Relaxed structures from a DFT study of Mn at the (11-21)[1-100] symmetric tilt grain boundary in hcp Ru

They can include metastable forms and reference structures, such as a clean host or a free molecule. Learned potentials proposed many of the starting structures, and made any amorphous part.

A periodic cell (MnRu159, net moment 2.2 μB), relaxed in r2SCAN with the first 28 atoms held:
160
Lattice="9.3673 0 0 -4.6836 8.9433 0 0 0 25.8807" pbc="T T T"
Ru 2.342 2.517 0
Ru 7.025 2.517 0
Ru 0 6.989 0
Ru 4.684 6.989 0
Ru 1.033 0.376 0.723
Ru 5.717 0.376 0.723
Ru -1.309 4.848 0.723
Ru 3.375 4.848 0.723
Ru 0.158 2.822 1.337
Ru 4.842 2.822 1.337
Ru -2.184 7.294 1.337
Ru 2.5 7.294 1.337
Ru 3.35 0.806 1.944
Ru 8.034 0.806 1.944
Ru 1.008 5.278 1.944
Ru 5.692 5.278 1.944
Ru 1.333 0.806 23.937
Ru 6.017 0.806 23.937
Ru -1.008 5.278 23.937
Ru 3.675 5.278 23.937
Ru -0.158 2.822 24.543
Ru 4.526 2.822 24.543
Ru -2.5 7.294 24.543
Ru 2.184 7.294 24.543
Ru 3.65 0.376 25.157
Ru 8.334 0.376 25.157
Ru 1.309 4.848 25.157
Ru 5.992 4.848 25.157
Ru 2.495 3.224 2.607
Ru 7.179 3.225 2.608
Ru 0.153 7.696 2.608
Ru 4.836 7.696 2.607
Ru 0.969 1.196 3.25
Ru -1.373 5.667 3.25
Ru 3.31 5.667 3.249
Ru 5.652 1.197 3.251
Ru 0.185 3.648 3.888
Ru 4.868 3.649 3.886
Ru -2.157 8.12 3.886
Ru 2.526 8.121 3.886
Ru 3.304 1.616 4.54
Ru 7.988 1.617 4.54
Ru 0.962 6.088 4.54
Ru 5.647 6.089 4.54
Ru 2.521 4.058 5.189
Ru 7.206 4.055 5.191
Ru 0.18 8.527 5.19
Ru 4.863 8.529 5.191
Ru 0.964 2.025 5.834
Ru 5.647 2.024 5.833
Ru -1.377 6.496 5.835
Ru 3.305 6.497 5.835
Ru 0.176 4.463 6.472
Ru 4.858 4.461 6.47
Ru -2.166 8.935 6.471
Ru 2.518 8.936 6.472
Ru 3.304 2.426 7.106
Ru 7.988 2.427 7.119
Ru 0.963 6.896 7.11
Ru 5.647 6.898 7.107
Ru 0.179 0.394 7.753
Ru 4.861 0.389 7.753
Ru -2.166 4.869 7.753
Ru 2.521 4.866 7.756
Ru 0.957 2.837 8.404
Ru 5.64 2.834 8.4
Ru -1.383 7.307 8.407
Ru 3.3 7.306 8.405
Ru 4.864 5.28 9.047
Ru 2.521 0.805 9.059
Ru 7.203 0.803 9.057
Ru 0.177 5.271 9.059
Ru -1.378 3.25 9.685
Ru 3.318 3.251 9.707
Ru -3.72 7.73 9.694
Ru 0.962 7.721 9.696
Ru 0.15 1.228 10.334
Ru 4.835 1.216 10.325
Ru -2.193 5.696 10.347
Ru 2.493 5.704 10.335
Ru 0.992 3.648 10.987
Ru 5.648 3.633 10.966
Ru -1.344 8.105 11.005
Ru 3.346 8.117 11.001
Ru 2.487 1.628 11.617
Ru 7.175 1.641 11.632
Ru 0.154 6.102 11.612
Ru 4.844 6.086 11.608
Mn -1.269 4.074 12.237
Ru 3.363 4.083 12.221
Ru -3.667 8.555 12.215
Ru 1.027 8.555 12.215
Ru 4.693 1.95 12.922
Ru 0.015 1.961 12.924
Ru -2.33 6.438 12.925
Ru 2.347 6.428 12.944
Ru 5.983 4.108 13.608
Ru 1.325 4.104 13.674
Ru -1.03 8.58 13.665
Ru 3.643 8.577 13.66
Ru 2.189 1.66 14.288
Ru 6.878 1.679 14.279
Ru -0.151 6.129 14.271
Ru 4.536 6.139 14.279
Ru -0.994 3.681 14.89
Ru 3.688 3.679 14.88
Ru -3.342 8.147 14.884
Ru 1.338 8.153 14.886
Ru -0.15 1.255 15.543
Ru 4.534 1.256 15.548
Ru -2.492 5.721 15.535
Ru 2.193 5.729 15.551
Ru 1.378 3.282 16.188
Ru 6.06 3.284 16.179
Ru -0.967 7.754 16.185
Ru 3.717 7.756 16.189
Ru 2.159 0.828 16.827
Ru 6.842 0.83 16.824
Ru -0.181 5.305 16.828
Ru 4.502 5.299 16.822
Ru -0.96 2.861 17.471
Ru 3.724 2.859 17.479
Ru -3.303 7.328 17.474
Ru 1.38 7.33 17.478
Ru -0.18 0.415 18.128
Ru 4.503 0.415 18.128
Ru -2.522 4.887 18.124
Ru 2.163 4.887 18.13
Ru 1.378 2.446 18.774
Ru 6.061 2.447 18.769
Ru -0.965 6.918 18.773
Ru 3.719 6.918 18.773
Ru 2.164 0.005 19.409
Ru 6.848 0.007 19.409
Ru -0.178 4.476 19.409
Ru 4.506 4.478 19.41
Ru -0.967 2.04 20.046
Ru 3.717 2.04 20.045
Ru -3.308 6.512 20.044
Ru 1.375 6.513 20.046
Ru 2.16 4.071 20.691
Ru 6.844 4.07 20.689
Ru -0.182 8.542 20.691
Ru 4.502 8.542 20.69
Ru 1.378 1.628 21.339
Ru 6.061 1.628 21.34
Ru -0.964 6.099 21.34
Ru 3.719 6.099 21.34
Ru -0.187 3.657 21.993
Ru 4.497 3.656 21.993
Ru -2.529 8.128 21.993
Ru 2.155 8.129 21.993
Ru 3.714 1.203 22.632
Ru 8.398 1.203 22.631
Ru 1.372 5.675 22.632
Ru 6.056 5.675 22.631
Ru 2.186 3.228 23.273
Ru 6.869 3.228 23.273
Ru -0.156 7.699 23.273
Ru 4.528 7.699 23.273

A periodic cell (MnRu159, net moment 2.3 μB), relaxed in r2SCAN with the first 28 atoms held:
160
Lattice="9.3673 0 0 -4.6836 8.9433 0 0 0 25.8807" pbc="T T T"
Ru 2.342 2.517 0
Ru 7.025 2.517 0
Ru 0 6.989 0
Ru 4.684 6.989 0
Ru 1.033 0.376 0.723
Ru 5.717 0.376 0.723
Ru -1.309 4.848 0.723
Ru 3.375 4.848 0.723
Ru 0.158 2.822 1.337
Ru 4.842 2.822 1.337
Ru -2.184 7.294 1.337
Ru 2.5 7.294 1.337
Ru 3.35 0.806 1.944
Ru 8.034 0.806 1.944
Ru 1.008 5.278 1.944
Ru 5.692 5.278 1.944
Ru 1.333 0.806 23.937
Ru 6.017 0.806 23.937
Ru -1.008 5.278 23.937
Ru 3.675 5.278 23.937
Ru -0.158 2.822 24.543
Ru 4.526 2.822 24.543
Ru -2.5 7.294 24.543
Ru 2.184 7.294 24.543
Ru 3.65 0.376 25.157
Ru 8.334 0.376 25.157
Ru 1.309 4.848 25.157
Ru 5.992 4.848 25.157
Ru 2.498 3.229 2.607
Ru 7.182 3.229 2.607
Ru 0.157 7.702 2.608
Ru 4.84 7.702 2.608
Ru 0.972 1.204 3.25
Ru 5.656 1.205 3.249
Ru -1.369 5.677 3.249
Ru 3.314 5.677 3.248
Ru 0.191 3.659 3.887
Ru 4.874 3.66 3.887
Ru -2.151 8.132 3.888
Ru 2.533 8.13 3.887
Ru 3.311 1.629 4.54
Ru 7.995 1.631 4.539
Ru 0.969 6.101 4.54
Ru 5.653 6.102 4.541
Ru 2.529 4.073 5.19
Ru 7.214 4.074 5.19
Ru 0.188 8.545 5.189
Ru 4.871 8.546 5.191
Ru 0.972 2.044 5.835
Ru 5.658 2.042 5.833
Ru -1.369 6.516 5.835
Ru 3.315 6.516 5.834
Ru 2.527 0.012 6.476
Ru 7.211 0.012 6.467
Ru 0.186 4.481 6.472
Ru 4.869 4.484 6.47
Ru 3.319 2.452 7.106
Ru 7.999 2.45 7.109
Ru 0.975 6.916 7.108
Ru 5.657 6.923 7.108
Ru 0.191 0.423 7.758
Ru 4.877 0.42 7.753
Ru -2.15 4.889 7.754
Ru 2.532 4.893 7.753
Ru 0.976 2.858 8.41
Ru 5.656 2.868 8.398
Ru -1.369 7.334 8.403
Ru 3.312 7.335 8.407
Ru 2.535 0.834 9.045
Ru 7.21 0.833 9.064
Ru 0.194 5.306 9.056
Ru 4.878 5.319 9.053
Ru -1.358 3.292 9.693
Ru 3.327 3.295 9.697
Ru -3.702 7.763 9.698
Ru 0.98 7.754 9.694
Ru 0.165 1.259 10.335
Ru 4.863 1.254 10.317
Ru -2.186 5.732 10.334
Ru 2.503 5.719 10.34
Ru 1.009 3.686 10.998
Ru 5.688 3.676 10.992
Ru -1.335 8.155 11.011
Ru 3.347 8.152 11
Mn 2.48 1.666 11.584
Ru 7.186 1.675 11.59
Ru 0.161 6.142 11.598
Ru 4.847 6.156 11.602
Ru -1.293 4.118 12.231
Ru 3.41 4.131 12.224
Ru -3.615 8.607 12.241
Ru 1.041 8.585 12.222
Ru 4.644 1.952 12.934
Ru -2.356 6.424 12.949
Ru -0.088 1.956 12.996
Ru 2.316 6.43 12.954
Ru 1.307 4.066 13.637
Ru 5.985 4.079 13.653
Ru -1.044 8.547 13.659
Ru 3.646 8.54 13.665
Ru 2.168 1.609 14.248
Ru 6.862 1.622 14.254
Ru -0.158 6.094 14.272
Ru 4.517 6.091 14.274
Ru -1.015 3.646 14.897
Ru 3.665 3.631 14.881
Ru -3.362 8.117 14.885
Ru 1.329 8.119 14.89
Ru 4.506 1.221 15.544
Ru -2.51 5.695 15.547
Ru 2.175 5.69 15.54
Ru -0.179 1.221 15.552
Ru 1.361 3.248 16.177
Ru 6.045 3.247 16.177
Ru -0.979 7.719 16.186
Ru 3.702 7.716 16.188
Ru 2.145 0.799 16.818
Ru 6.827 0.801 16.828
Ru -0.195 5.269 16.828
Ru 4.487 5.267 16.823
Ru -0.976 2.83 17.481
Ru 3.708 2.83 17.476
Ru -3.317 7.303 17.48
Ru 1.368 7.302 17.476
Ru -0.194 0.389 18.131
Ru 4.491 0.39 18.127
Ru -2.534 4.862 18.127
Ru 2.15 4.86 18.125
Ru 1.366 2.423 18.769
Ru 6.049 2.425 18.771
Ru -0.976 6.895 18.771
Ru 3.707 6.893 18.772
Ru -0.188 4.457 19.409
Ru 4.496 4.456 19.408
Ru -2.53 8.93 19.407
Ru 2.154 8.929 19.407
Ru -0.976 2.023 20.047
Ru 3.708 2.022 20.045
Ru -3.317 6.494 20.045
Ru 1.366 6.494 20.045
Ru 2.152 4.055 20.69
Ru 6.836 4.055 20.691
Ru -0.19 8.527 20.69
Ru 4.494 8.526 20.689
Ru 1.371 1.615 21.34
Ru 6.055 1.614 21.34
Ru -0.97 6.087 21.341
Ru 3.714 6.085 21.341
Ru -0.192 3.647 21.993
Ru 4.492 3.646 21.993
Ru -2.533 8.118 21.993
Ru 2.15 8.118 21.993
Ru 3.709 1.196 22.631
Ru 8.393 1.195 22.632
Ru 1.368 5.667 22.632
Ru 6.051 5.667 22.632
Ru 2.184 3.223 23.272
Ru 6.868 3.223 23.273
Ru -0.158 7.695 23.272
Ru 4.526 7.695 23.273

A periodic cell (MnRu159, net moment 2.2 μB), relaxed in r2SCAN with the first 28 atoms held:
160
Lattice="9.3673 0 0 -4.6836 8.9433 0 0 0 25.8807" pbc="T T T"
Ru 2.342 2.517 0
Ru 7.025 2.517 0
Ru 0 6.989 0
Ru 4.684 6.989 0
Ru 1.033 0.376 0.723
Ru 5.717 0.376 0.723
Ru -1.309 4.848 0.723
Ru 3.375 4.848 0.723
Ru 0.158 2.822 1.337
Ru 4.842 2.822 1.337
Ru -2.184 7.294 1.337
Ru 2.5 7.294 1.337
Ru 3.35 0.806 1.944
Ru 8.034 0.806 1.944
Ru 1.008 5.278 1.944
Ru 5.692 5.278 1.944
Ru 1.333 0.806 23.937
Ru 6.017 0.806 23.937
Ru -1.008 5.278 23.937
Ru 3.675 5.278 23.937
Ru -0.158 2.822 24.543
Ru 4.526 2.822 24.543
Ru -2.5 7.294 24.543
Ru 2.184 7.294 24.543
Ru 3.65 0.376 25.157
Ru 8.334 0.376 25.157
Ru 1.309 4.848 25.157
Ru 5.992 4.848 25.157
Ru 2.499 3.227 2.607
Ru 7.182 3.227 2.608
Ru 0.157 7.699 2.607
Ru 4.841 7.698 2.608
Ru 0.974 1.2 3.249
Ru 5.658 1.199 3.249
Ru -1.368 5.671 3.249
Ru 3.315 5.671 3.249
Ru 0.193 3.652 3.887
Ru 4.876 3.653 3.887
Ru -2.149 8.125 3.888
Ru 2.535 8.126 3.887
Ru 3.315 1.622 4.539
Ru 7.998 1.621 4.541
Ru 0.972 6.094 4.539
Ru 5.657 6.093 4.54
Ru 2.533 4.064 5.19
Ru 7.218 4.064 5.191
Ru 0.192 8.535 5.191
Ru 4.876 8.535 5.19
Ru 0.977 2.03 5.834
Ru 5.662 2.033 5.834
Ru -1.364 6.503 5.835
Ru 3.32 6.504 5.835
Ru 7.217 0 6.473
Ru 0.19 4.471 6.471
Ru 4.875 4.471 6.472
Ru -2.15 8.941 6.47
Ru 3.323 2.435 7.107
Ru 8.006 2.436 7.11
Ru 0.981 6.908 7.107
Ru 5.664 6.908 7.109
Ru 0.2 0.406 7.762
Ru 4.883 0.404 7.752
Ru -2.144 4.874 7.757
Ru 2.538 4.876 7.75
Ru 5.665 2.845 8.406
Ru 0.981 2.85 8.399
Ru -1.362 7.315 8.404
Ru 3.322 7.316 8.401
Ru 2.549 0.814 9.055
Ru 7.231 0.816 9.057
Ru 0.199 5.29 9.056
Ru 4.889 5.287 9.057
Ru -1.354 3.262 9.707
Ru 3.331 3.273 9.685
Ru -3.694 7.738 9.701
Ru 0.988 7.74 9.698
Ru 0.178 1.241 10.32
Ru 4.854 1.24 10.343
Ru -2.169 5.708 10.339
Ru 2.509 5.717 10.33
Ru 1.024 3.661 10.992
Ru 5.708 3.659 11.002
Ru -1.321 8.122 10.99
Ru 3.364 8.141 10.993
Ru 2.547 1.642 11.575
Ru 7.211 1.633 11.627
Ru 0.183 6.104 11.61
Ru 4.849 6.118 11.607
Ru -1.291 4.097 12.239
Ru 3.385 4.096 12.219
Ru 1.049 8.562 12.238
Ru -3.627 8.594 12.251
Mn -0.001 1.963 12.94
Ru 4.683 1.96 12.939
Ru -2.362 6.432 12.946
Ru 2.366 6.432 12.928
Ru 1.284 4.101 13.639
Ru -1.054 8.564 13.642
Ru 3.62 8.596 13.628
Ru 5.976 4.1 13.66
Ru 2.152 1.635 14.252
Ru 6.816 1.645 14.306
Ru -0.189 6.108 14.275
Ru 4.513 6.121 14.278
Ru -1.027 3.663 14.888
Ru 3.656 3.661 14.878
Ru -3.367 8.144 14.888
Ru 1.319 8.125 14.89
Ru 4.511 1.242 15.538
Ru -2.51 5.718 15.55
Ru 2.168 5.709 15.54
Ru -0.181 1.242 15.56
Ru 1.352 3.265 16.173
Ru 6.034 3.277 16.195
Ru -0.99 7.744 16.184
Ru 3.692 7.742 16.181
Ru 2.133 0.818 16.823
Ru 6.815 0.815 16.824
Ru -0.202 5.291 16.825
Ru 4.475 5.288 16.823
Ru 3.7 2.847 17.474
Ru -0.985 2.852 17.481
Ru -3.324 7.318 17.478
Ru 1.36 7.317 17.476
Ru -0.202 0.408 18.119
Ru 4.483 0.405 18.13
Ru -2.54 4.878 18.131
Ru 2.143 4.875 18.123
Ru 1.359 2.438 18.77
Ru 6.043 2.437 18.773
Ru -0.983 6.911 18.773
Ru 3.702 6.91 18.771
Ru 2.148 0 19.406
Ru -0.193 4.47 19.41
Ru 4.49 4.47 19.408
Ru 2.148 8.941 19.41
Ru -0.98 2.033 20.046
Ru 3.702 2.035 20.046
Ru -3.323 6.507 20.045
Ru 1.361 6.505 20.044
Ru 2.147 4.065 20.689
Ru 6.832 4.066 20.691
Ru -0.194 8.536 20.69
Ru 4.489 8.536 20.691
Ru 1.368 1.623 21.339
Ru 6.051 1.624 21.341
Ru -0.974 6.095 21.341
Ru 3.709 6.094 21.34
Ru -0.194 3.652 21.993
Ru 4.489 3.653 21.993
Ru -2.536 8.125 21.992
Ru 2.147 8.124 21.991
Ru 3.708 1.2 22.632
Ru 8.391 1.201 22.632
Ru 1.366 5.672 22.632
Ru 6.05 5.672 22.632
Ru 2.182 3.227 23.273
Ru 6.865 3.227 23.273
Ru -0.16 7.698 23.273
Ru 4.524 7.698 23.272

A periodic cell (MnRu159, net moment 2 μB), relaxed in r2SCAN with the first 28 atoms held:
160
Lattice="9.3673 0 0 -4.6836 8.9433 0 0 0 25.8807" pbc="T T T"
Ru 2.342 2.517 0
Ru 7.025 2.517 0
Ru 0 6.989 0
Ru 4.684 6.989 0
Ru 1.033 0.376 0.723
Ru 5.717 0.376 0.723
Ru -1.309 4.848 0.723
Ru 3.375 4.848 0.723
Ru 0.158 2.822 1.337
Ru 4.842 2.822 1.337
Ru -2.184 7.294 1.337
Ru 2.5 7.294 1.337
Ru 3.35 0.806 1.944
Ru 8.034 0.806 1.944
Ru 1.008 5.278 1.944
Ru 5.692 5.278 1.944
Ru 1.333 0.806 23.937
Ru 6.017 0.806 23.937
Ru -1.008 5.278 23.937
Ru 3.675 5.278 23.937
Ru -0.158 2.822 24.543
Ru 4.526 2.822 24.543
Ru -2.5 7.294 24.543
Ru 2.184 7.294 24.543
Ru 3.65 0.376 25.157
Ru 8.334 0.376 25.157
Ru 1.309 4.848 25.157
Ru 5.992 4.848 25.157
Ru 2.497 3.232 2.607
Ru 7.181 3.232 2.606
Ru 0.155 7.704 2.606
Ru 4.839 7.704 2.607
Ru 5.653 1.207 3.249
Ru -1.371 5.68 3.249
Ru 3.312 5.679 3.249
Ru 0.969 1.208 3.25
Ru 0.188 3.663 3.885
Ru 4.872 3.664 3.886
Ru -2.154 8.135 3.888
Ru 2.53 8.135 3.888
Ru 3.308 1.636 4.539
Ru 7.991 1.636 4.539
Ru 0.966 6.106 4.538
Ru 5.649 6.108 4.539
Ru 2.527 4.08 5.191
Ru 7.21 4.08 5.19
Ru 0.184 8.553 5.189
Ru 4.868 8.552 5.189
Ru 0.97 2.05 5.838
Ru 5.654 2.051 5.832
Ru -1.373 6.523 5.835
Ru 3.311 6.52 5.837
Ru 2.523 0.022 6.47
Ru 7.207 0.015 6.471
Ru 0.18 4.493 6.468
Ru 4.866 4.491 6.47
Ru 3.312 2.462 7.11
Ru 7.993 2.46 7.108
Ru 0.971 6.932 7.103
Ru 5.651 6.928 7.106
Ru -2.158 4.904 7.749
Ru 0.185 0.43 7.753
Ru 4.87 0.429 7.755
Ru 2.526 4.897 7.759
Ru 0.97 2.874 8.398
Ru 5.655 2.871 8.411
Ru 3.308 7.345 8.406
Ru -1.379 7.356 8.402
Ru 0.188 5.333 9.048
Ru 2.532 0.849 9.06
Ru 7.213 0.844 9.056
Ru 4.873 5.32 9.054
Ru -1.369 3.303 9.68
Ru 3.317 3.303 9.695
Ru -3.704 7.776 9.687
Ru 0.974 7.766 9.694
Ru 0.154 1.267 10.343
Ru 4.838 1.271 10.338
Ru -2.183 5.743 10.337
Ru 2.493 5.746 10.34
Mn 1.014 3.692 10.969
Ru 5.697 3.696 10.991
Ru -1.339 8.176 11.003
Ru 3.344 8.164 10.998
Ru 2.485 1.702 11.6
Ru 7.202 1.684 11.584
Ru 0.149 6.17 11.582
Ru 4.852 6.169 11.583
Ru -1.252 4.117 12.236
Ru -3.633 8.602 12.229
Ru 1.055 8.604 12.229
Ru 3.464 4.144 12.269
Ru 2.306 6.425 12.95
Ru -0.035 1.933 12.97
Ru 4.639 1.942 12.971
Ru -2.376 6.427 12.958
Ru 1.322 4.045 13.631
Ru 5.987 4.06 13.636
Ru -1.022 8.528 13.671
Ru 3.65 8.529 13.667
Ru 2.188 1.601 14.264
Ru 6.862 1.607 14.261
Ru -0.154 6.065 14.255
Ru 4.522 6.075 14.266
Ru -0.999 3.627 14.886
Ru 3.682 3.627 14.895
Ru -3.353 8.101 14.89
Ru 1.329 8.1 14.887
Ru -2.506 5.678 15.537
Ru 2.177 5.678 15.538
Ru -0.167 1.206 15.553
Ru 4.522 1.206 15.553
Ru 1.367 3.233 16.177
Ru 6.055 3.236 16.183
Ru -0.973 7.702 16.183
Ru 3.709 7.7 16.186
Ru 2.151 0.787 16.829
Ru 6.836 0.787 16.825
Ru -0.19 5.257 16.824
Ru 4.494 5.256 16.827
Ru -0.969 2.82 17.479
Ru 3.716 2.818 17.482
Ru -3.31 7.29 17.477
Ru 1.373 7.29 17.477
Ru -0.186 0.378 18.127
Ru 4.498 0.377 18.13
Ru -2.528 4.852 18.128
Ru 2.155 4.85 18.126
Ru 1.371 2.416 18.77
Ru 6.055 2.414 18.77
Ru -0.971 6.884 18.772
Ru 3.712 6.885 18.773
Ru -0.183 4.449 19.407
Ru 4.501 4.449 19.409
Ru -2.525 8.92 19.407
Ru 2.158 8.92 19.408
Ru -0.971 2.015 20.045
Ru 3.712 2.015 20.045
Ru -3.313 6.487 20.046
Ru 1.37 6.487 20.045
Ru 2.156 4.048 20.69
Ru 6.839 4.048 20.691
Ru -0.186 8.519 20.691
Ru 4.497 8.52 20.692
Ru 1.374 1.609 21.341
Ru 6.058 1.609 21.341
Ru -0.968 6.08 21.341
Ru 3.716 6.08 21.341
Ru -0.189 3.642 21.993
Ru 4.495 3.641 21.993
Ru -2.53 8.113 21.994
Ru 2.153 8.113 21.994
Ru 3.711 1.192 22.632
Ru 8.394 1.192 22.631
Ru 1.369 5.663 22.631
Ru 6.053 5.664 22.632
Ru 2.185 3.221 23.272
Ru 6.869 3.221 23.272
Ru -0.156 7.692 23.272
Ru 4.527 7.693 23.272

A periodic cell (MnRu159, net moment 1.9 μB), relaxed in r2SCAN with the first 28 atoms held:
160
Lattice="9.3673 0 0 -4.6836 8.9433 0 0 0 25.8807" pbc="T T T"
Ru 2.342 2.517 0
Ru 7.025 2.517 0
Ru 0 6.989 0
Ru 4.684 6.989 0
Ru 1.033 0.376 0.723
Ru 5.717 0.376 0.723
Ru -1.309 4.848 0.723
Ru 3.375 4.848 0.723
Ru 0.158 2.822 1.337
Ru 4.842 2.822 1.337
Ru -2.184 7.294 1.337
Ru 2.5 7.294 1.337
Ru 3.35 0.806 1.944
Ru 8.034 0.806 1.944
Ru 1.008 5.278 1.944
Ru 5.692 5.278 1.944
Ru 1.333 0.806 23.937
Ru 6.017 0.806 23.937
Ru -1.008 5.278 23.937
Ru 3.675 5.278 23.937
Ru -0.158 2.822 24.543
Ru 4.526 2.822 24.543
Ru -2.5 7.294 24.543
Ru 2.184 7.294 24.543
Ru 3.65 0.376 25.157
Ru 8.334 0.376 25.157
Ru 1.309 4.848 25.157
Ru 5.992 4.848 25.157
Ru 2.497 3.228 2.607
Ru 7.181 3.228 2.607
Ru 0.155 7.698 2.607
Ru 4.839 7.7 2.608
Ru 0.971 1.2 3.248
Ru 5.655 1.201 3.248
Ru -1.37 5.672 3.249
Ru 3.313 5.672 3.249
Ru 0.188 3.654 3.886
Ru 4.872 3.655 3.885
Ru -2.152 8.127 3.887
Ru 2.531 8.127 3.885
Ru 3.309 1.624 4.539
Ru 7.992 1.625 4.539
Ru 0.967 6.097 4.537
Ru 5.65 6.097 4.539
Ru 2.527 4.066 5.189
Ru 7.211 4.065 5.191
Ru 0.184 8.539 5.188
Ru 4.869 8.539 5.196
Ru 0.971 2.036 5.834
Ru 5.654 2.037 5.833
Ru -1.371 6.502 5.836
Ru 3.312 6.509 5.833
Ru 2.526 0.004 6.47
Ru 7.207 0.005 6.469
Ru 0.181 4.476 6.468
Ru 4.866 4.471 6.47
Ru 3.313 2.441 7.105
Ru 7.997 2.436 7.112
Ru 0.971 6.912 7.108
Ru 5.655 6.911 7.106
Ru 0.183 0.408 7.753
Ru 4.872 0.405 7.758
Ru -2.155 4.881 7.751
Ru 2.531 4.887 7.75
Ru 0.968 2.864 8.401
Ru 5.65 2.852 8.402
Ru -1.372 7.321 8.401
Ru 3.31 7.322 8.405
Ru 2.532 0.821 9.05
Ru 7.22 0.822 9.051
Ru 0.193 5.284 9.059
Ru 4.87 5.291 9.053
Ru -1.36 3.283 9.692
Ru 3.309 3.273 9.693
Ru -3.709 7.736 9.701
Ru 0.975 7.746 9.694
Mn 0.162 1.25 10.331
Ru 4.833 1.248 10.332
Ru -2.185 5.719 10.332
Ru 2.501 5.72 10.334
Ru 1.006 3.677 10.99
Ru 5.688 3.671 10.99
Ru -1.339 8.137 10.993
Ru 3.352 8.134 10.997
Ru 2.499 1.643 11.597
Ru 7.164 1.665 11.607
Ru 0.157 6.132 11.602
Ru 4.844 6.135 11.6
Ru -1.305 4.109 12.218
Ru 3.386 4.1 12.223
Ru -3.644 8.578 12.222
Ru 1.046 8.571 12.223
Ru 4.693 1.953 12.923
Ru -2.35 6.427 12.944
Ru 2.339 6.424 12.94
Ru -0.048 1.95 12.956
Ru 1.3 4.082 13.649
Ru 5.984 4.091 13.658
Ru -1.032 8.565 13.659
Ru 3.64 8.556 13.661
Ru 2.163 1.633 14.269
Ru 6.865 1.642 14.279
Ru -0.164 6.11 14.275
Ru 4.522 6.112 14.279
Ru -1.012 3.659 14.891
Ru 3.669 3.652 14.88
Ru -3.352 8.127 14.885
Ru 1.327 8.129 14.885
Ru -0.158 1.237 15.545
Ru -2.5 5.707 15.547
Ru 2.18 5.705 15.541
Ru 4.516 1.236 15.55
Ru 1.365 3.264 16.184
Ru 6.047 3.263 16.185
Ru -0.976 7.735 16.187
Ru 3.708 7.735 16.188
Ru 2.149 0.811 16.822
Ru 6.828 0.811 16.826
Ru -0.192 5.284 16.828
Ru 4.489 5.281 16.825
Ru -0.971 2.842 17.477
Ru 3.712 2.843 17.48
Ru -3.313 7.314 17.477
Ru 1.372 7.313 17.478
Ru -0.189 0.4 18.13
Ru 4.495 0.4 18.127
Ru -2.53 4.872 18.129
Ru 2.154 4.871 18.128
Ru 1.368 2.433 18.772
Ru 6.052 2.434 18.773
Ru -0.973 6.905 18.773
Ru 3.711 6.904 18.773
Ru -0.185 4.466 19.409
Ru 4.499 4.466 19.409
Ru -2.527 8.938 19.409
Ru 2.157 8.937 19.408
Ru -0.974 2.03 20.047
Ru 3.711 2.03 20.046
Ru -3.315 6.502 20.047
Ru 1.369 6.502 20.046
Ru 2.154 4.062 20.691
Ru 6.838 4.062 20.691
Ru -0.188 8.533 20.691
Ru 4.496 8.533 20.691
Ru 1.373 1.62 21.341
Ru 6.057 1.62 21.341
Ru -0.968 6.092 21.341
Ru 3.715 6.092 21.341
Ru -0.19 3.651 21.994
Ru 4.493 3.65 21.993
Ru -2.532 8.123 21.993
Ru 2.152 8.122 21.994
Ru 3.711 1.199 22.632
Ru 8.394 1.198 22.632
Ru 1.369 5.67 22.632
Ru 6.053 5.671 22.632
Ru 2.184 3.225 23.273
Ru 6.868 3.225 23.273
Ru -0.158 7.697 23.273
Ru 4.526 7.697 23.273
